Relaxed structures from a DFT study of the reaction Ru(EtCp)(dmpd)* + H* → Ru(dmpd)* + EtCpH* on Ru(0001) precovered with 5.0 H per nm²

They can include metastable forms and reference structures, such as a clean host or a free molecule. Learned potentials proposed many of the starting structures, and made any amorphous part.

A slab (H8Ru100), relaxed in rev-vdW-DF2 with the first 50 atoms held:
108
Lattice="13.5531 0 0 -6.7765 11.7373 0 0 0 27.5" pbc="T T F"
Ru 0 1.565 6
Ru 2.711 1.565 6
Ru 5.421 1.565 6
Ru 8.132 1.565 6
Ru 10.842 1.565 6
Ru -1.355 3.912 6
Ru 1.355 3.912 6
Ru 4.066 3.912 6
Ru 6.777 3.912 6
Ru 9.487 3.912 6
Ru -2.711 6.26 6
Ru 0 6.26 6
Ru 2.711 6.26 6
Ru 5.421 6.26 6
Ru 8.132 6.26 6
Ru -4.066 8.607 6
Ru -1.355 8.607 6
Ru 1.355 8.607 6
Ru 4.066 8.607 6
Ru 6.776 8.607 6
Ru -5.421 10.955 6
Ru -2.711 10.955 6
Ru 0 10.955 6
Ru 2.711 10.955 6
Ru 5.421 10.955 6
Ru 1.355 0.782 8.138
Ru 4.066 0.782 8.138
Ru 6.777 0.782 8.138
Ru 9.487 0.782 8.138
Ru 12.198 0.782 8.138
Ru 0 3.13 8.138
Ru 2.711 3.13 8.138
Ru 5.421 3.13 8.138
Ru 8.132 3.13 8.138
Ru 10.843 3.13 8.138
Ru -1.355 5.477 8.138
Ru 1.355 5.477 8.138
Ru 4.066 5.477 8.138
Ru 6.777 5.477 8.138
Ru 9.487 5.477 8.138
Ru -2.711 7.825 8.138
Ru 0 7.825 8.138
Ru 2.711 7.825 8.138
Ru 5.421 7.825 8.138
Ru 8.132 7.825 8.138
Ru -4.066 10.172 8.138
Ru -1.355 10.172 8.138
Ru 1.355 10.172 8.138
Ru 4.066 10.172 8.138
Ru 6.777 10.172 8.138
Ru 0.001 1.561 10.258
Ru 2.708 1.567 10.268
Ru 5.421 1.562 10.272
Ru 8.129 1.565 10.266
Ru 10.846 1.566 10.274
Ru -1.357 3.914 10.272
Ru 1.351 3.914 10.269
Ru 4.063 3.91 10.263
Ru 6.782 3.914 10.266
Ru 9.489 3.906 10.256
Ru -2.714 6.26 10.267
Ru 0 6.262 10.275
Ru 2.716 6.262 10.271
Ru 5.418 6.259 10.273
Ru 8.13 6.262 10.274
Ru -4.066 8.608 10.278
Ru -1.35 8.608 10.271
Ru 1.348 8.609 10.265
Ru 4.064 8.608 10.277
Ru 6.775 8.611 10.255
Ru -2.71 10.948 10.266
Ru -5.424 10.957 10.267
Ru 0.005 10.956 10.262
Ru 2.711 10.952 10.268
Ru 5.42 10.954 10.267
Ru 4.08 0.788 12.345
Ru 6.79 0.76 12.331
Ru 0.014 3.118 12.346
Ru 2.707 3.129 12.343
Ru -1.355 5.476 12.35
Ru 4.055 5.477 12.349
Ru 9.498 5.463 12.344
Ru 0.013 7.826 12.336
Ru 5.443 7.832 12.348
Ru 8.106 7.802 12.349
Ru -1.341 10.183 12.347
Ru 1.361 10.174 12.329
Ru 4.07 10.168 12.333
Ru 6.757 10.168 12.35
Ru 1.347 0.794 12.353
Ru 9.465 0.774 12.354
Ru 12.203 0.779 12.355
Ru 5.423 3.128 12.373
Ru 8.136 3.128 12.351
Ru 10.832 3.145 12.358
Ru 1.36 5.481 12.351
Ru 6.774 5.482 12.36
Ru -2.694 7.819 12.374
Ru 2.69 7.835 12.352
Ru -4.067 10.188 12.375
H 10.831 1.559 13.413
H 4.072 2.345 13.44
H 6.778 3.908 13.438
H 0.003 4.684 13.427
H 9.494 7.011 13.419
H 4.062 7.052 13.413
H -2.683 9.404 13.429
H -5.445 10.962 13.431
